Tetragonal PbCd2Hg2Se5 from first principles

This crystal was derived from MgCd2Hg2Se5 (I-4m2; itself a constructed crystal) by replacing Mg by Pb.

Method
Our DFT code relaxed the cell in r2SCAN, with our DFT code's soft PAW datasets, plane waves to 500 eV, Gaussian smearing of 0.02 eV. That geometry also served for the hybrid HSE06 (VASP). A copy was also relaxed with PBEsol (our DFT code).

Computing times, on virtual CPUs of a shared AMD EPYC server
Method | k-points | One run
r2SCAN (our DFT code) | 6×6×6 | 2.5 min on 1 CPU
PBEsol (our DFT code) | 6×6×6 | 78 s on 1 CPU
r2SCAN+SOC (our DFT code) | 6×6×6 | 1.8 min on 4 CPUs
SCAN0 (VASP) | 3×3×3 | not given
HSE06 (VASP) | 3×3×3 | not given
One run is the wall time to compute the 10-atom cell from scratch, at fixed geometry with those k-points, plus any analysis of its bands, orbitals and charges, which differs between methods.

A machine-learned potential finds that this structure, once disturbed, distorts and gains at least 13 meV per atom. Spin-orbit coupling is left out of the properties listed below, though the crystal holds Hg and Pb.

Properties
Property | r2SCAN | HSE06 | PBEsol
Band gap (eV) | 0.54 | 0.90 | 0.22
Formation energy (eV/atom) | −0.475 | n/a | −0.346
Volume per atom (Å³) | 31.13 | n/a | 30.35
Harmonic-mean electron mass (m_e) | 0.139 | n/a | n/a
Harmonic-mean hole mass (m_e) | 0.22 | n/a | n/a

In r2SCAN the gap is direct; the valence edge is mainly Se p. SCAN0 typically makes a semiconductor's gap 0.7 eV too wide. The hybrid SCAN0 in the program VASP disagrees on the band gap, giving 1.38 eV. AK13 in the program VASP disagrees on the harmonic-mean electron mass, giving 0.288 m_e.

Stability
At 0 K, r2SCAN finds a vibration that is very soft or unstable.

Structure
The crystal is tetragonal, I-4m2 (No. 119), with a = 4.421 Å, c = 31.849 Å. Its sites are Pb 2a (0, 0, 0); Se 2c (0, 1/2, 1/4), 4f (0, 1/2, 0.0610), 4f (1/2, 0, 0.1546); Cd 4e (0, 0, 0.3920); Hg 4e (0, 0, 0.2024).